Relaxed structures: Amm2 BaTiO3(100) on I-42d ZnSiAs2(100)

4 cells of BaTiO3(100) on 1 of ZnSiAs2(100), with [001] along [010]; the film is strained by −1.6% and −3.8% in the plane and +2.6% along its normal. The learned potential PET-MAD placed the film on the substrate, for up to three pairs of terminations. DFT then relaxed up to 6 Å on each side of the interface, with the rest of the substrate held and the rest of the film rigid, and the same atoms of each slab alone.

The interface (32 As, 20 Ba, 60 O, 16 Si, 20 Ti and 16 Zn atoms), relaxed in r2SCAN+rVV10:
164
Lattice="5.5918 0 0 0 10.9018 0 0 0 57.6" pbc="T T F"
As 1.087 0.588 6.947
As 4.821 9.709 7.1
Si 2.855 10.704 8.424
Zn 0.359 2.205 8.605
Si 0.398 8.126 8.578
Zn 2.111 6.354 8.737
As 4.31 6.88 9.746
As 4.02 1.402 9.761
As 1.393 4.137 9.773
As 1.541 9.562 10.018
Zn 5.534 0.068 11.211
Si 2.773 2.779 11.198
Si 5.543 5.436 11.171
Zn 2.883 8.112 11.306
As 4.194 4.088 12.544
As 1.468 1.363 12.615
As 1.327 6.814 12.615
As 4.194 9.539 12.686
Si 2.796 0 14.013
Zn 0 2.725 14.013
Zn 2.796 5.451 14.013
Si 0 8.176 14.013
As 1.398 9.539 15.34
As 4.123 1.363 15.411
As 4.264 6.814 15.411
As 1.398 4.088 15.481
Zn 0 0 16.809
Si 2.796 2.725 16.809
Si 0 5.451 16.809
Zn 2.796 8.176 16.809
As 4.194 4.088 18.136
As 1.468 1.363 18.207
As 1.327 6.814 18.207
As 4.194 9.539 18.277
Si 2.796 0 19.605
Zn 0 2.725 19.605
Zn 2.796 5.451 19.605
Si 0 8.176 19.605
As 1.398 9.539 20.932
As 4.123 1.363 21.003
As 4.264 6.814 21.003
As 1.398 4.088 21.073
Zn 0 0 22.401
Si 2.796 2.725 22.401
Si 0 5.451 22.401
Zn 2.796 8.176 22.401
As 4.162 4.102 23.714
As 1.51 1.296 23.812
As 1.341 6.842 23.798
As 4.202 9.542 23.868
Zn 5.481 2.615 25.078
Zn 2.817 5.499 25.212
Si 0.025 8.227 25.193
Si 2.855 10.858 25.269
As 1.266 4.047 26.399
As 4.376 6.849 26.602
As 1.38 9.568 26.635
As 4.054 1.405 26.69
Zn 0.654 0.877 27.617
Zn 2.447 7.67 27.72
Si 2.366 2.6 27.892
Si 5.566 5.276 27.916
As 3.654 4.301 29.204
As 1.777 6.038 29.365
Ba 2.612 2.296 32.296
Ba 5.398 5.005 32.296
Ba 2.587 7.706 32.344
O 5.405 2.267 32.391
O 2.599 4.989 32.448
O 5.376 7.735 32.402
Ba 5.395 10.447 32.351
O 2.598 10.452 32.375
O 1.2 0.908 34.33
O 3.996 0.91 34.322
Ti 5.398 2.279 34.257
O 1.199 3.63 34.347
O 3.999 3.629 34.346
Ti 2.599 4.991 34.284
O 1.196 6.369 34.346
Ti 5.388 7.715 34.269
O 1.199 9.093 34.328
O 3.995 9.096 34.339
Ti 2.598 10.453 34.252
O 3.997 6.366 34.351
Ba 2.598 2.259 36.393
O 5.393 2.277 36.446
O 2.596 5.007 36.449
Ba 5.393 4.988 36.397
Ba 2.595 7.721 36.395
O 5.392 7.737 36.445
Ba 5.392 10.443 36.393
O 2.596 10.46 36.443
Ti 5.389 2.217 38.36
Ti 2.593 4.943 38.36
Ti 5.389 7.668 38.36
Ti 2.593 10.394 38.36
O 4.012 0.948 38.463
O 1.201 0.963 38.462
O 1.216 3.673 38.463
O 3.997 3.689 38.462
O 1.201 6.414 38.462
O 4.012 6.398 38.463
O 1.216 9.124 38.463
O 3.997 9.14 38.462
Ba 2.599 2.263 40.45
O 5.389 2.294 40.535
O 2.594 5.02 40.535
Ba 5.394 4.988 40.45
Ba 2.599 7.713 40.45
O 5.389 7.745 40.535
Ba 5.394 10.439 40.45
O 2.594 10.47 40.535
Ti 5.389 2.217 42.436
Ti 2.593 4.943 42.436
Ti 5.389 7.668 42.436
Ti 2.593 10.394 42.436
O 4.012 0.948 42.539
O 1.201 0.963 42.538
O 1.216 3.673 42.539
O 3.997 3.689 42.538
O 1.201 6.414 42.538
O 4.012 6.398 42.539
O 1.216 9.124 42.539
O 3.997 9.14 42.538
Ba 2.599 2.263 44.526
Ba 5.394 4.988 44.526
Ba 2.599 7.713 44.526
Ba 5.394 10.439 44.526
O 5.389 2.294 44.611
O 2.594 5.02 44.611
O 5.389 7.745 44.611
O 2.594 10.47 44.611
Ti 5.398 2.234 46.533
Ti 2.602 4.96 46.533
Ti 5.398 7.685 46.533
Ti 2.602 10.411 46.533
O 1.191 0.952 46.593
O 3.994 0.951 46.594
O 1.198 3.677 46.594
O 3.987 3.677 46.593
O 1.191 6.402 46.593
O 3.994 6.402 46.594
O 1.198 9.127 46.594
O 3.987 9.128 46.593
O 5.389 2.298 48.635
O 2.593 5.024 48.635
O 5.389 7.749 48.635
O 2.593 10.475 48.635
Ba 2.594 2.271 48.675
Ba 5.39 4.996 48.675
Ba 2.594 7.722 48.675
Ba 5.39 10.447 48.675
Ti 5.391 2.222 50.517
Ti 2.595 4.948 50.517
Ti 5.391 7.673 50.517
Ti 2.595 10.399 50.517
O 1.181 1.002 50.66
O 4 1.001 50.662
O 1.204 3.726 50.662
O 3.976 3.727 50.66
O 1.181 6.453 50.66
O 4 6.451 50.662
O 1.204 9.177 50.662
O 3.976 9.178 50.66

The strained slab of Amm2 BaTiO3(100) alone (20 Ba, 60 O and 20 Ti atoms), relaxed in r2SCAN+rVV10:
100
Lattice="5.5918 0 0 0 10.9018 0 0 0 32" pbc="T T F"
Ba 2.587 2.267 6.859
O 5.383 2.269 6.86
O 2.587 4.994 6.86
Ba 5.383 4.993 6.859
Ba 2.587 7.718 6.859
O 5.383 7.72 6.86
O 2.587 10.445 6.86
Ba 5.383 10.443 6.859
O 1.189 0.905 8.808
O 3.986 0.905 8.809
Ti 5.383 2.266 8.754
O 1.19 3.631 8.809
O 3.985 3.631 8.809
Ti 2.588 4.991 8.754
O 1.189 6.356 8.809
O 3.986 6.356 8.809
Ti 5.383 7.717 8.754
O 1.19 9.082 8.809
O 3.985 9.082 8.808
Ti 2.588 10.442 8.754
Ba 2.587 2.258 10.875
O 5.383 2.276 10.901
O 2.587 5.002 10.901
Ba 5.383 4.984 10.875
Ba 2.587 7.709 10.875
O 5.383 7.727 10.9
Ba 5.383 10.435 10.875
O 2.587 10.453 10.901
Ti 5.379 2.212 12.828
Ti 2.583 4.937 12.828
Ti 5.379 7.663 12.828
Ti 2.583 10.388 12.828
O 4.002 0.942 12.931
O 1.191 0.958 12.931
O 1.206 3.667 12.931
O 3.987 3.683 12.931
O 1.191 6.409 12.931
O 4.002 6.393 12.931
O 1.206 9.118 12.931
O 3.987 9.134 12.931
Ba 2.589 2.257 14.919
Ba 5.385 4.982 14.919
Ba 2.589 7.708 14.919
Ba 5.385 10.433 14.919
O 5.38 2.289 15.003
O 2.584 5.014 15.003
O 5.38 7.739 15.003
O 2.584 10.465 15.003
Ti 5.379 2.212 16.904
Ti 2.583 4.937 16.904
Ti 5.379 7.663 16.904
Ti 2.583 10.388 16.904
O 4.002 0.942 17.007
O 1.191 0.958 17.006
O 1.206 3.667 17.007
O 3.987 3.683 17.006
O 1.191 6.409 17.006
O 4.002 6.393 17.007
O 1.206 9.118 17.007
O 3.987 9.134 17.006
Ba 2.589 2.257 18.994
Ba 5.385 4.982 18.994
Ba 2.589 7.708 18.994
Ba 5.385 10.433 18.994
O 5.38 2.289 19.079
O 2.584 5.014 19.079
O 5.38 7.739 19.079
O 2.584 10.465 19.079
Ti 5.388 2.229 21.001
Ti 2.592 4.954 21.001
Ti 5.388 7.68 21.001
Ti 2.592 10.405 21.001
O 1.181 0.946 21.062
O 3.984 0.946 21.063
O 1.188 3.671 21.063
O 3.977 3.671 21.062
O 1.181 6.397 21.062
O 3.984 6.396 21.063
O 1.188 9.122 21.063
O 3.977 9.122 21.062
Ba 2.585 2.265 23.144
O 5.38 2.293 23.103
O 2.584 5.018 23.103
Ba 5.38 4.991 23.144
Ba 2.585 7.716 23.144
O 5.38 7.744 23.103
Ba 5.38 10.442 23.144
O 2.584 10.469 23.103
Ti 5.382 2.217 24.985
Ti 2.586 4.942 24.985
Ti 5.382 7.668 24.985
Ti 2.586 10.393 24.985
O 1.171 0.996 25.128
O 3.99 0.995 25.13
O 1.194 3.72 25.13
O 3.967 3.722 25.128
O 1.171 6.447 25.128
O 3.99 6.446 25.13
O 1.194 9.171 25.13
O 3.967 9.173 25.128

The interface (32 As, 20 Ba, 60 O, 16 Si, 20 Ti and 16 Zn atoms), relaxed in r2SCAN+rVV10:
164
Lattice="5.5918 0 0 0 10.9018 0 0 0 57.6" pbc="T T F"
As 1.087 0.588 7.246
As 4.821 9.709 7.399
Si 2.855 10.704 8.723
Zn 0.359 2.205 8.903
Si 0.398 8.126 8.877
Zn 2.111 6.354 9.036
As 4.31 6.88 10.045
As 4.02 1.402 10.06
As 1.393 4.137 10.072
As 1.541 9.562 10.316
Zn 5.534 0.068 11.51
Si 2.773 2.779 11.497
Si 5.543 5.436 11.47
Zn 2.883 8.112 11.605
As 4.194 4.088 12.843
As 1.468 1.363 12.914
As 1.327 6.814 12.914
As 4.194 9.539 12.984
Si 2.796 0 14.312
Zn 0 2.725 14.312
Zn 2.796 5.451 14.312
Si 0 8.176 14.312
As 1.398 9.539 15.639
As 4.123 1.363 15.71
As 4.264 6.814 15.71
As 1.398 4.088 15.78
Zn 0 0 17.108
Si 2.796 2.725 17.108
Si 0 5.451 17.108
Zn 2.796 8.176 17.108
As 4.194 4.088 18.435
As 1.468 1.363 18.506
As 1.327 6.814 18.506
As 4.194 9.539 18.576
Si 2.796 0 19.904
Zn 0 2.725 19.904
Zn 2.796 5.451 19.904
Si 0 8.176 19.904
As 1.398 9.539 21.231
As 4.123 1.363 21.302
As 4.264 6.814 21.302
As 1.398 4.088 21.372
Zn 0 0 22.699
Si 2.796 2.725 22.699
Si 0 5.451 22.699
Zn 2.796 8.176 22.699
As 4.158 4.105 24.012
As 1.517 1.291 24.109
As 1.342 6.846 24.102
As 4.208 9.533 24.172
Zn 5.478 2.61 25.36
Zn 2.812 5.5 25.519
Si 0.036 8.234 25.509
Si 2.869 10.859 25.565
As 1.261 4.027 26.687
As 4.374 6.846 26.914
As 1.382 9.605 26.948
As 4.081 1.401 26.986
Zn 2.475 7.738 28.033
Zn 0.628 0.854 28.065
Si 2.371 2.577 28.172
Si 5.533 5.234 28.209
As 3.572 4.275 29.486
As 1.741 6.053 29.57
O 2.714 2.434 32.141
O 5.544 2.432 32.118
O 2.744 7.899 32.131
O 5.561 7.888 32.097
O 2.758 10.615 32.105
O 5.534 10.611 32.086
Ti 4.149 3.954 32.19
O 5.516 5.158 32.178
Ti 1.355 6.7 32.188
Ti 1.341 1.223 32.26
O 2.772 5.167 32.292
Ti 4.142 9.414 32.261
Ba 4.138 1.167 34.096
Ba 1.345 3.888 34.098
Ba 4.148 6.609 34.094
Ba 1.348 9.338 34.097
O 4.154 9.324 34.142
O 1.336 1.128 34.154
O 4.159 3.83 34.225
O 1.335 6.607 34.204
Ti 4.141 3.918 36.149
Ti 1.342 1.193 36.215
O 2.733 2.478 36.197
O 5.554 2.476 36.206
O 2.749 5.218 36.19
O 5.539 5.22 36.197
Ti 1.344 6.632 36.152
O 2.749 7.953 36.19
O 5.54 7.954 36.198
Ti 4.142 9.356 36.223
O 2.753 10.662 36.188
O 5.535 10.664 36.194
Ba 4.141 1.165 38.177
Ba 1.345 3.89 38.177
Ba 4.141 6.616 38.177
Ba 1.345 9.341 38.177
O 1.35 1.133 38.261
O 4.146 3.859 38.261
O 1.35 6.584 38.261
O 4.146 9.31 38.261
Ti 1.351 1.21 40.162
Ti 4.146 3.936 40.162
Ti 1.351 6.661 40.162
Ti 4.146 9.386 40.162
O 2.728 2.48 40.265
O 5.538 2.464 40.264
O 2.743 5.19 40.264
O 5.523 5.205 40.265
O 2.728 7.931 40.265
O 5.538 7.915 40.264
O 2.743 10.64 40.264
O 5.523 10.656 40.265
O 1.35 1.133 42.337
Ba 4.141 1.165 42.252
Ba 1.345 3.89 42.252
O 4.146 3.859 42.337
O 1.35 6.584 42.337
Ba 4.141 6.616 42.252
Ba 1.345 9.341 42.252
O 4.146 9.31 42.337
Ti 1.351 1.21 44.238
Ti 4.146 3.936 44.238
Ti 1.351 6.661 44.238
Ti 4.146 9.386 44.238
O 2.728 2.48 44.341
O 5.538 2.464 44.34
O 2.743 5.19 44.34
O 5.523 5.205 44.341
O 2.728 7.931 44.341
O 5.538 7.915 44.34
O 2.743 10.64 44.34
O 5.523 10.656 44.341
Ba 4.142 1.152 46.321
Ba 1.346 3.877 46.321
Ba 4.142 6.603 46.321
Ba 1.346 9.328 46.321
O 1.347 1.135 46.353
O 4.143 3.861 46.353
O 1.347 6.586 46.353
O 4.143 9.312 46.353
Ti 1.343 1.145 48.377
O 2.747 2.502 48.393
O 5.541 2.501 48.393
Ti 4.138 3.87 48.377
O 2.745 5.226 48.393
O 5.543 5.228 48.393
Ti 1.343 6.596 48.377
O 2.747 7.953 48.393
O 5.541 7.952 48.393
Ti 4.138 9.321 48.377
O 2.745 10.677 48.393
O 5.543 10.679 48.393
O 1.348 1.138 50.337
Ba 4.143 1.143 50.312
Ba 1.347 3.868 50.312
O 4.144 3.864 50.337
O 1.348 6.589 50.337
Ba 4.143 6.594 50.312
Ba 1.347 9.319 50.312
O 4.144 9.315 50.337

The strained slab of Amm2 BaTiO3(100) alone (20 Ba, 60 O and 20 Ti atoms), relaxed in r2SCAN+rVV10:
100
Lattice="5.5918 0 0 0 10.9018 0 0 0 32" pbc="T T F"
O 0.03 2.498 6.909
O 2.826 2.509 6.909
O 0.03 5.235 6.909
O 2.826 5.223 6.909
O 0.03 7.949 6.909
O 2.826 7.96 6.909
O 0.03 10.686 6.909
O 2.826 10.674 6.909
Ti 1.262 1.141 7.03
Ti 4.058 3.866 7.03
Ti 1.262 6.592 7.03
Ti 4.057 9.317 7.03
O 1.355 1.14 8.936
Ba 4.128 1.142 8.862
Ba 1.332 3.867 8.861
O 4.151 3.865 8.936
O 1.355 6.591 8.936
Ba 4.128 6.593 8.862
Ba 1.332 9.318 8.862
O 4.151 9.316 8.936
Ti 1.313 1.15 10.968
O 2.756 2.501 10.962
O 5.556 2.498 10.962
Ti 4.109 3.876 10.968
O 2.761 5.224 10.962
O 5.552 5.226 10.962
Ti 1.313 6.601 10.968
O 5.556 7.949 10.962
O 2.756 7.952 10.962
Ti 4.109 9.326 10.968
O 2.76 10.675 10.962
O 5.552 10.677 10.962
Ba 4.135 1.156 12.942
Ba 1.339 3.882 12.942
Ba 4.135 6.607 12.942
Ba 1.339 9.332 12.942
O 1.344 1.125 13.027
O 4.14 3.85 13.027
O 1.344 6.575 13.027
O 4.14 9.301 13.027
Ti 1.345 1.201 14.928
Ti 4.141 3.927 14.928
Ti 1.345 6.652 14.928
Ti 4.141 9.377 14.928
O 2.722 2.471 15.03
O 5.533 2.455 15.03
O 2.737 5.181 15.03
O 5.518 5.197 15.03
O 2.722 7.922 15.03
O 5.533 7.906 15.03
O 2.737 10.632 15.03
O 5.518 10.648 15.03
Ba 4.135 1.156 17.018
Ba 1.339 3.882 17.018
Ba 4.135 6.607 17.018
Ba 1.339 9.332 17.018
O 1.344 1.125 17.103
O 4.14 3.85 17.103
O 1.344 6.575 17.103
O 4.14 9.301 17.103
Ti 1.345 1.201 19.003
Ti 4.141 3.927 19.003
Ti 1.345 6.652 19.003
Ti 4.141 9.377 19.003
O 2.722 2.471 19.106
O 5.533 2.455 19.105
O 2.737 5.181 19.105
O 5.518 5.197 19.106
O 2.722 7.922 19.106
O 5.533 7.906 19.105
O 2.737 10.632 19.105
O 5.518 10.648 19.106
O 1.341 1.127 21.119
Ba 4.136 1.143 21.086
Ba 1.34 3.868 21.086
O 4.137 3.852 21.119
O 1.341 6.577 21.119
Ba 4.136 6.594 21.086
Ba 1.34 9.319 21.086
O 4.137 9.303 21.119
Ti 1.337 1.136 23.143
Ti 4.133 3.862 23.143
Ti 1.337 6.587 23.143
Ti 4.133 9.312 23.143
O 2.741 2.493 23.159
O 5.536 2.492 23.159
O 2.74 5.217 23.159
O 5.537 5.219 23.159
O 2.741 7.944 23.159
O 5.536 7.943 23.159
O 2.74 10.668 23.159
O 5.537 10.67 23.159
O 1.342 1.13 25.102
Ba 4.137 1.134 25.078
Ba 1.341 3.859 25.078
O 4.138 3.855 25.102
O 1.342 6.58 25.102
Ba 4.137 6.585 25.078
Ba 1.341 9.31 25.078
O 4.138 9.306 25.102
